Relaxed structures: amorphous Ge27Se50Te23

A learned potential made each cell by melting and quenching, and DFT then relaxed it at 0 K.

A cell of the glass, with its volume free (Ge27Se50Te23), relaxed in r2SCAN+rVV10:
100
Lattice="14.8847 0 0 0 14.8847 0 0 0 14.8847" pbc="T T T"
Te 14.562 0.188 0.542
Se 11.513 3.707 0.561
Se 2.358 7.826 0.565
Se 10.16 7.052 0.836
Ge 4.497 6.93 0.981
Se 7.712 5.04 1.412
Te 14.206 6.203 1.364
Ge 4.657 10.563 1.383
Se 9.904 12.661 1.766
Se 5.829 12.584 1.893
Ge 11.766 5.633 1.969
Se 12.671 0.777 2.068
Se 5.435 1.476 2.09
Se 5.831 8.589 2.105
Se 13.775 11.966 2.243
Ge 5.886 3.813 2.335
Se 3.886 5.035 2.301
Te 1.798 0.356 2.413
Te 14.146 8.759 2.471
Se 2.608 11.091 2.458
Te 9.433 1.492 2.567
Ge 1.858 8.851 2.696
Ge 11.977 13.433 2.743
Ge 8.952 3.979 3.175
Ge 7.156 1.26 3.748
Se 10.496 9.317 3.909
Ge 9.776 11.598 3.881
Te 10.915 5.187 4.378
Se 0.563 0.179 4.583
Se 6.958 3.572 4.601
Se 2.948 8.058 4.656
Te 0.091 5.285 4.757
Se 7.582 11.232 4.769
Se 11.317 13.038 5.022
Se 3.996 2.042 5.35
Te 7.005 7.181 5.257
Ge 8.607 9.182 5.364
Se 6.937 14.512 5.39
Te 0.925 12.671 5.453
Te 3.628 12.505 5.586
Ge 1.002 7.439 5.924
Se 14.398 9.314 6.081
Ge 5.326 0.731 6.817
Te 0.737 3.642 6.913
Te 3.467 3.998 6.939
Se 8.24 5.781 7.1
Se 12.061 6.863 7.106
Te 13.081 1.085 7.368
Se 9.196 9.537 7.63
Se 6.869 2.245 7.874
Se 5.049 9.337 7.934
Ge 9.885 7.315 7.977
Te 4.158 13.663 8.042
Te 10.451 1.141 8.138
Te 13.019 12.307 8.095
Te 1.817 6.702 8.279
Ge 14.379 10.09 8.358
Te 10.166 3.814 8.786
Ge 2.896 8.98 8.931
Se 1.636 10.974 8.941
Ge 12.67 6.808 9.43
Te 14.754 1.483 9.528
Se 13.857 4.685 9.79
Ge 6.398 2.446 10.176
Se 13.891 8.692 10.233
Ge 5.634 9.422 10.215
Se 10.415 6.923 10.258
Se 6.21 4.796 10.511
Se 4.471 1.185 10.754
Se 6.376 11.617 10.791
Te 12.817 12.97 10.751
Se 10.352 10.852 11.011
Se 7.471 8.189 11.056
Se 3.631 8.602 11.18
Se 8.191 1.424 11.348
Ge 9.687 3.28 11.292
Te 0.376 13.977 11.573
Se 2.678 5.051 11.836
Ge 8.15 10.373 11.762
Ge 13.121 4.199 11.97
Se 11.63 2.344 12.242
Te 1.749 2.691 12.189
Ge 4.918 4.794 12.55
Se 8.731 4.93 12.74
Se 12.405 6.319 12.776
Ge 5.069 0.909 13.055
Ge 10.732 11.093 13.362
Se 6.881 14.287 13.445
Te 0.84 11.781 13.469
Se 14.689 3.42 13.605
Se 5.719 6.695 13.829
Se 4.652 10.799 13.891
Se 11.762 13.216 13.878
Se 5.529 3.035 14.016
Ge 10.615 5.426 14.046
Se 8.493 10.714 14.095
Se 3.337 14.518 14.059
Se 12.319 9.681 14.377
Ge 5.194 13.025 14.527
Ge 13.503 11.754 14.729

A cell of the glass, with its volume free (Ge27Se50Te23), relaxed in r2SCAN+rVV10:
100
Lattice="14.8063 0 0 0 14.8063 0 0 0 14.8063" pbc="T T T"
Se 9.001 5.85 0.053
Ge 3.751 1.827 0.207
Se 5.046 14.669 0.3
Se 14.393 4.166 0.531
Ge 3.055 13.127 0.532
Se 1.47 1.211 0.57
Te 6.61 5.212 0.782
Ge 13.266 6.248 0.785
Se 6.663 11.107 0.779
Se 11.189 13.697 0.912
Se 12.47 11.866 1.569
Te 2.385 5.385 1.748
Se 0.089 7.77 1.759
Se 4.194 3.495 1.906
Te 7.732 14.324 1.961
Se 7.363 2.02 2.16
Te 11.008 9.898 2.319
Se 11.782 6.174 2.674
Ge 5.702 11.21 2.922
Se 0.671 11.234 3.169
Te 10.196 14.364 3.225
Se 4.15 13.009 3.343
Se 4.201 9.416 3.412
Se 13.955 14.707 3.491
Ge 13.72 7.087 3.727
Se 7.768 11.697 4.066
Ge 2.835 11.188 4.196
Se 12.217 2.871 4.361
Ge 7.194 2.237 4.53
Se 7.194 7.839 4.564
Te 8.026 4.652 4.681
Ge 14.539 12.766 4.72
Ge 11.675 10.103 4.825
Se 0.165 5.459 4.927
Ge 13.614 1.269 5.39
Se 4.883 1.935 5.359
Se 13.44 8.641 5.469
Ge 7.901 9.89 5.533
Se 4.274 4.225 5.606
Ge 12.892 4.62 5.809
Se 12.475 12.124 5.767
Te 8.635 0.554 5.873
Se 0.902 2.133 6.145
Se 11.145 6.246 6.064
Se 3.55 7.28 6.07
Ge 5.817 7.826 6.512
Se 2.549 11.124 6.542
Te 1.556 13.471 6.465
Se 10.021 9.711 6.56
Te 6.412 13.936 6.654
Te 9.587 4.425 6.947
Se 12.446 0.313 7.244
Se 6.256 10.066 7.267
Ge 5.244 4.512 7.81
Ge 4.979 0.997 7.932
Se 12.856 4.234 8.148
Se 6.639 6.421 8.188
Se 0.557 7.154 8.322
Ge 2.912 6.967 8.376
Se 6.633 2.769 8.496
Ge 13.328 1.979 8.699
Te 1.092 1.73 8.759
Te 9.619 12.618 8.834
Se 3.412 4.847 9.292
Se 14.309 10.809 9.268
Te 9.252 0.472 9.479
Ge 1.001 9.011 9.709
Te 3.581 9.062 9.818
Se 11.908 8.072 10.131
Se 5.487 12.395 10.117
Te 7.719 9.198 10.175
Ge 7.784 11.784 10.479
Se 12.126 1.729 10.718
Te 5.389 0.07 10.809
Ge 13.235 9.752 11.138
Se 10.23 5.062 11.281
Se 14.194 5.237 11.479
Ge 7.874 0.172 11.699
Se 6.583 5.437 11.7
Se 1.052 2.149 11.791
Ge 12.133 6.378 11.779
Se 0.357 8.556 12.012
Ge 13.595 3.009 12.065
Te 1.708 11.147 12.346
Ge 8.634 6.315 12.548
Se 8.715 8.678 12.539
Se 2.727 13.616 12.648
Se 12.185 10.986 12.771
Te 8.419 12.705 12.818
Se 4.203 2.923 12.895
Se 13.701 13.936 13.044
Ge 0.905 0.232 13.235
Te 8.422 2.083 13.394
Ge 6.381 3.75 13.37
Se 12.017 7.425 13.93
Ge 14.268 11.718 14.034
Te 2.951 6.494 14.106
Te 4.5 10.929 14.085
Te 12.437 2.841 14.364
Te 5.072 8.072 14.72

A cell of the glass, with its volume free (Ge27Se50Te23), relaxed in r2SCAN+rVV10:
100
Lattice="14.8127 0 0 0 14.8127 0 0 0 14.8127" pbc="T T T"
Se 11.65 0.658 0.244
Ge 11.116 9.421 0.275
Se 7.265 13.437 0.29
Se 2.777 0.646 0.543
Ge 14.143 9.086 0.577
Ge 8.103 11.282 0.747
Se 14.494 3.268 0.856
Se 6.51 9.527 0.923
Se 7.047 5.602 1.045
Se 12.735 10.892 1.225
Te 3.896 4.256 1.31
Se 8.214 1.864 1.386
Ge 1.892 2.66 1.568
Se 10.044 7.778 1.632
Ge 13.339 1.375 1.768
Se 14.539 14.144 1.969
Ge 8.073 3.987 2.446
Se 14.407 7.557 2.398
Te 3.478 8.243 2.391
Ge 8.177 8.92 2.53
Ge 3.001 0.111 2.842
Se 8.882 11.17 2.999
Se 10.119 4.827 3.382
Se 2.363 12.692 3.409
Se 5.274 0.404 3.465
Te 3.042 5.765 3.451
Se 1.742 1.881 3.844
Se 12.594 1.553 4.035
Se 6.409 3.909 4.145
Te 11.819 12.393 4.105
Te 0.475 9.114 4.242
Ge 13.648 14.217 4.199
Se 7.32 7.658 4.31
Ge 5.14 8.642 4.354
Se 5.29 10.969 4.865
Te 9.981 14.133 5.237
Te 13.242 5.718 5.295
Te 10.178 3.453 5.521
Te 10.955 9.172 5.635
Ge 4.778 0.982 5.704
Ge 2.098 13.101 5.729
Ge 13.378 8.281 5.846
Ge 7.683 3.686 6.13
Se 0.72 5.278 6.227
Se 0.225 14.478 6.151
Se 3.656 3.033 6.328
Te 7.303 1.072 6.547
Te 4.078 7.712 6.537
Te 8.42 12.371 6.68
Ge 4.115 10.293 6.815
Se 1.808 11.048 6.867
Te 9.98 6.956 7.007
Se 3.932 13.982 6.971
Te 6.799 5.099 8.104
Se 14.254 8.359 8.092
Se 12.158 11.749 8.338
Ge 0.217 4.734 8.516
Se 5.557 11.215 8.465
Te 4.72 3.333 8.629
Se 0.501 2.373 8.87
Te 8.81 8.413 8.988
Se 11.43 1.168 9.145
Te 6.96 0.486 9.242
Se 12.753 4.907 9.17
Te 8.94 13.266 9.212
Ge 12.738 9.671 9.376
Ge 13.167 2.668 9.838
Te 1.853 6.113 9.979
Se 5.291 7.974 10.052
Se 0.104 14.08 10.095
Ge 13.139 12.526 10.378
Ge 4.879 10.279 10.546
Se 4.083 13.845 10.642
Te 10.882 8.495 10.759
Se 2.528 10.579 10.923
Se 13.993 10.488 11.264
Ge 11.355 0.756 11.497
Se 6.68 11.012 11.971
Se 11.562 13.262 12.002
Te 1.383 4.371 12.085
Se 5.519 0.073 12.177
Se 13.101 2.223 12.189
Ge 5.579 7.002 12.22
Ge 2.668 12.633 12.168
Se 7.142 3.582 12.282
Se 5.02 4.651 12.293
Se 9.206 1.25 12.487
Te 0.581 14.102 12.59
Se 7.915 7.237 12.747
Ge 1.908 8.107 12.834
Ge 5.871 12.807 13.305
Ge 8.152 5.127 13.796
Se 4.249 8.112 13.754
Se 9.652 10.801 13.834
Se 12.596 7.932 13.943
Se 10.427 4.525 14.24
Te 0.723 6.028 14.181
Se 3.78 12.22 14.23
Se 1.318 9.918 14.496
Ge 9.933 2.213 14.564

A cell of the glass, with its volume free (Ge27Se50Te23), relaxed in r2SCAN+rVV10:
100
Lattice="14.7415 0 0 0 14.7415 0 0 0 14.7415" pbc="T T T"
Se 10.378 2.023 0.091
Ge 12.755 2.055 0.167
Se 8.364 11.393 0.509
Se 8.159 7.484 0.849
Ge 4.832 10.334 0.888
Se 12.421 11.426 0.907
Ge 13.133 9.088 1.086
Se 2.463 10.044 1.286
Se 2.066 2.458 1.364
Te 2.475 14.718 1.425
Se 7.581 0.23 1.512
Ge 10.271 6.669 1.473
Te 5.937 2.134 1.797
Se 13.463 6.024 2.008
Ge 8.197 9.579 1.972
Ge 9.834 0.845 2.169
Se 0.353 13.6 2.355
Se 13.173 2.204 2.508
Se 9.845 4.785 2.798
Se 10.899 13.636 2.791
Te 4.786 5.4 2.895
Se 6.01 9.914 2.902
Se 11.503 8.161 2.978
Ge 12.182 4.323 3.079
Te 0.037 9.533 3.212
Se 2.903 7.057 3.371
Se 9.736 9.618 3.765
Se 3.34 11.82 3.95
Se 9.712 2.125 4.218
Se 0.914 3.943 4.227
Ge 1.484 13.268 4.424
Te 13.153 11.315 4.615
Te 5.56 2.01 4.81
Se 2.413 0.633 4.965
Ge 1.837 5.925 5.173
Te 7.31 14.617 5.267
Ge 5.621 5.544 5.371
Se 12.136 4.593 5.462
Se 6.875 7.557 5.554
Te 10.516 13.266 5.613
Se 13.568 1.042 5.681
Ge 11.166 1.035 5.801
Se 7.155 3.782 5.804
Ge 14.1 3.363 5.927
Te 0.122 7.656 6.05
Se 0.181 12.281 6.173
Te 4.13 11.418 6.298
Te 3.584 5.084 6.908
Ge 5.643 13.446 6.875
Se 10.826 7.407 7.226
Te 2.032 0.354 7.55
Se 10.392 2.151 7.748
Ge 7.336 7.686 7.874
Te 9.334 9.382 7.865
Se 7.042 11.909 8.124
Te 4.649 0.73 8.302
Te 0.257 3.785 8.331
Ge 14.577 6.349 8.279
Se 10.964 13.024 8.368
Se 7.959 5.612 8.886
Ge 12.337 7.037 9.064
Se 5.424 8.123 9.245
Ge 10.312 0.306 9.279
Se 12.823 9.268 9.728
Se 1.582 10.843 10.039
Se 1.299 6.98 10.086
Se 4.34 4.227 10.153
Ge 5.964 5.975 10.152
Ge 6.903 13.015 10.19
Te 7.908 0.628 10.327
Te 0.718 0.317 10.522
Se 11.946 5.257 10.62
Ge 0.218 8.977 10.718
Se 4.591 13.376 10.806
Se 11.799 1.186 10.974
Ge 0.547 12.617 11.344
Se 12.991 12.119 11.461
Te 9.247 8.298 11.607
Se 7.452 11.377 11.836
Te 2.868 1.205 12.204
Te 9.928 5.696 12.176
Te 3.938 9.47 12.218
Ge 4.646 4.289 12.538
Se 6.339 5.997 12.503
Ge 5.217 11.835 12.488
Ge 12.142 14.107 12.465
Se 11.128 9.447 12.863
Se 0.053 8.833 13.134
Se 10.024 13.311 13.097
Se 14.006 3.545 13.445
Te 5.625 2.104 13.453
Se 1.616 12.572 13.463
Se 2.647 5.07 13.586
Ge 1.851 10.249 13.742
Ge 1.585 2.907 13.801
Se 5.454 8.631 14.084
Ge 10.52 11.278 14.278
Se 13.605 14.657 14.266
Te 12.014 5.96 14.435
Se 5.105 12.547 14.739

A cell of the glass, with its volume free (Ge27Se50Te23), relaxed in r2SCAN+rVV10:
100
Lattice="14.7019 0 0 0 14.7019 0 0 0 14.7019" pbc="T T T"
Se 4.388 0.409 0.315
Se 8.322 13.669 0.346
Se 5.022 11.2 0.489
Se 2.835 6.925 0.933
Se 8.505 9.902 1.041
Se 7.303 2.813 1.155
Ge 7.179 11.847 1.336
Te 12.435 0.742 1.408
Se 7.259 6.496 1.478
Se 12.52 7.205 1.554
Ge 5.123 2.062 1.847
Se 0.802 9.94 2.103
Se 3.639 12.088 2.149
Se 3.889 4.121 2.229
Te 12.08 12.803 2.341
Se 10.352 4.169 2.437
Se 14.278 4.131 2.45
Ge 7.418 8.531 2.693
Ge 12.337 5.353 3.033
Ge 13.833 8.535 3.042
Ge 11.015 1.97 3.204
Te 6.238 5.177 3.413
Te 1.273 0.819 3.486
Se 5.24 8.849 3.693
Se 7.084 12.319 3.656
Se 9.153 0.68 3.842
Se 5.161 0.922 3.929
Ge 4.999 11.208 3.876
Se 12.098 9.887 3.958
Ge 14.362 2.673 4.302
Se 9.107 8.224 4.362
Se 0.686 7.354 4.471
Ge 3.088 4.467 4.746
Ge 3.2 1.954 4.882
Se 12.268 2.124 5.223
Te 8.623 5.836 5.18
Se 12.019 5.9 5.333
Te 7.853 2.209 5.486
Se 0.917 10.921 5.493
Se 13.086 13.429 5.457
Ge 13.279 11.088 5.669
Se 4.03 12.269 5.771
Ge 14.257 5.963 6.051
Te 9.696 12.424 6.149
Se 0.559 3.767 6.247
Ge 0.87 13.346 6.181
Se 5.22 4.287 6.282
Te 3.177 8.327 6.751
Se 3.153 1.094 7.154
Se 6.633 10.027 7.411
Ge 4.323 10.593 7.428
Te 7.136 6.319 7.541
Te 9.499 2.651 7.619
Te 12.155 9.68 7.671
Ge 0.267 8.947 7.894
Ge 7.911 11.947 8.011
Ge 4.225 3.023 8.063
Te 11.147 13.797 8.059
Se 14.207 6.585 8.315
Se 6.914 14.096 8.283
Se 9.194 7.6 8.597
Se 0.01 13.032 8.593
Ge 8.975 0.447 8.932
Te 4.146 6.935 9.012
Te 2.494 4.763 9.057
Ge 11.209 11.416 9.387
Se 3.815 11.636 9.478
Se 5.779 2.424 9.793
Se 11.974 3.295 9.935
Ge 1.421 11.715 9.882
Se 8.931 11.162 10.031
Se 0.673 9.507 10.299
Se 1.104 2.054 10.499
Ge 8.495 7.128 10.816
Te 4.222 0.646 10.903
Se 6.462 8.376 11.086
Se 8.508 4.783 11.209
Se 9.186 0.766 11.273
Se 12.317 10.934 11.399
Se 12.708 14.336 11.41
Ge 11.433 1.627 11.537
Te 12.105 6.949 11.544
Ge 10.887 4.666 11.608
Ge 0.302 0.172 11.777
Te 6.036 13.49 11.755
Se 1.596 12.879 11.994
Se 2.988 7.537 12.164
Ge 1.419 2.973 12.703
Te 9.951 8.155 12.678
Te 10.507 12.004 12.952
Se 3.626 3.732 13.193
Se 0.196 4.963 13.172
Te 5.33 7.617 13.278
Se 7.299 2.251 13.573
Ge 2.408 5.724 13.61
Te 11.285 3.068 13.675
Ge 6.472 0.065 13.931
Se 0.69 1.086 13.945
Te 1.507 8.911 14.574
Te 12.712 11.708 14.666

A cell of the glass, with its volume free (Ge27Se50Te23), relaxed in r2SCAN+rVV10:
100
Lattice="14.8023 0 0 0 14.8023 0 0 0 14.8023" pbc="T T T"
Se 2.198 0.264 0.01
Se 3.343 4.188 0.008
Ge 14.088 7.367 0.094
Te 13.591 13.625 0.253
Ge 3.768 1.939 0.693
Ge 12.664 4.022 0.668
Te 4.77 12.999 1.188
Te 9.602 13.926 1.256
Se 14.632 2.906 1.432
Ge 10.136 1.644 1.526
Te 3.096 10.64 1.453
Te 2.364 7.568 1.64
Se 8.256 3.008 1.972
Se 6.954 6.06 2.133
Se 14.735 6.76 2.34
Se 7.198 10.044 2.272
Se 11.752 5.302 2.458
Se 10.796 9.815 2.66
Ge 14.351 13.012 2.763
Te 14.739 10.423 2.892
Te 7.419 14.156 2.968
Se 4.144 1.576 3.061
Se 11.589 1.403 3.354
Ge 6.63 8.045 3.398
Se 1.382 14.248 3.458
Ge 3.842 10.327 3.936
Ge 8.867 10.071 4.005
Ge 12.474 10.727 4.081
Ge 11.705 3.615 4.153
Se 12.449 13.107 4.236
Ge 8.142 2.889 4.333
Te 4.038 3.76 4.276
Se 4.39 8.009 4.251
Se 5.45 11.841 4.842
Se 8.096 0.604 5.073
Se 6.437 4.421 5.077
Se 8.199 8.111 5.188
Se 13.747 3.575 5.353
Se 2.114 10.768 5.513
Se 9.309 11.851 5.534
Ge 0.287 0.026 5.61
Se 9.83 4.077 5.556
Te 1.214 6.592 5.905
Se 12.681 9.669 6.159
Se 2.326 1.117 6.591
Te 13.016 1.603 6.824
Ge 4.083 11.337 6.762
Te 10.284 10.108 7.168
Te 3.334 5.844 7.447
Se 0.265 12.982 7.352
Se 5.395 9.518 7.66
Te 11.952 5.857 7.847
Te 5.749 1.636 8.104
Te 14.355 7.132 8.093
Ge 2.055 14.227 8.169
Se 9.648 0.267 8.465
Se 1.648 9.556 8.501
Se 4.034 12.875 8.546
Te 7.339 5.466 8.607
Ge 3.64 8.216 8.58
Ge 12.627 3.501 8.695
Se 0.11 3.667 9.498
Ge 7.586 0.599 9.592
Se 13.071 0.02 9.658
Ge 6.273 3.466 9.886
Te 10.416 8.36 9.999
Te 8.78 10.721 9.953
Ge 10.948 0.98 10.342
Se 1.937 0.137 10.49
Ge 0.047 1.533 10.521
Se 11.093 3.309 10.536
Se 6.689 13.334 10.466
Se 6.632 9.703 10.842
Te 8.631 6.521 10.895
Ge 1.532 9.19 10.851
Se 4.295 3.938 11.141
Te 3.698 7.848 11.179
Se 12.123 11.436 11.233
Se 7.777 2.231 11.317
Se 14.246 8.068 11.261
Ge 12.787 13.648 12.074
Se 1.14 11.138 12.168
Ge 13.758 10.15 12.331
Se 10.415 14.581 12.296
Se 14.389 2.403 12.672
Te 7.288 13.457 12.986
Ge 7.343 9.506 13.1
Ge 5.144 3.703 13.341
Te 4.71 12.401 13.305
Se 7.237 4.854 13.466
Se 12.836 5.681 13.787
Se 8.611 11.414 13.787
Se 9.037 7.985 13.914
Se 1.48 7.532 13.992
Se 5.683 1.522 14.122
Se 5.488 8.575 14.314
Se 11.175 2.519 14.386
Ge 0.019 1.13 14.643
Te 12.654 9.541 14.561
Ge 7.079 6.872 14.747
